Relaxed point defects in Sc6Zr2Ta2C9 (P-1)

Each is one defect in a periodic cell, named by the atoms that it adds and removes. Nearby atoms may have rearranged, and its site needn't be the most stable one. Unless it was free, the lattice is the bulk crystal's, which may come from another functional.

One interstitial He atom (C9HeSc6Ta2Zr2), relaxed in r2SCAN with the lattice free:
20
Lattice="5.7044 0.0025 -0.0065 -3.8 6.2527 0.0164 0.942 -1.9763 7.0032" pbc="T T T"
C 0.95 3.052 0.051
He 1.91 6.181 0.051
Sc -1.027 2.059 0.821
Sc -0.215 4.982 0.811
C 2.806 0.833 1.455
C -2.035 3.913 1.478
Ta 1.826 2.795 2.07
Sc 0.999 -0.351 2.309
C 0.04 1.654 2.84
C 0.945 4.723 2.777
Zr 3.832 0.513 3.495
Zr -0.99 3.614 3.612
C 1.896 -0.596 4.33
C 2.801 2.473 4.266
Sc 1.844 4.478 4.797
Ta 1.015 1.331 5.037
C 4.877 0.213 5.628
C 0.036 3.294 5.652
Sc 3.057 -0.855 6.296
Sc 3.869 2.068 6.286
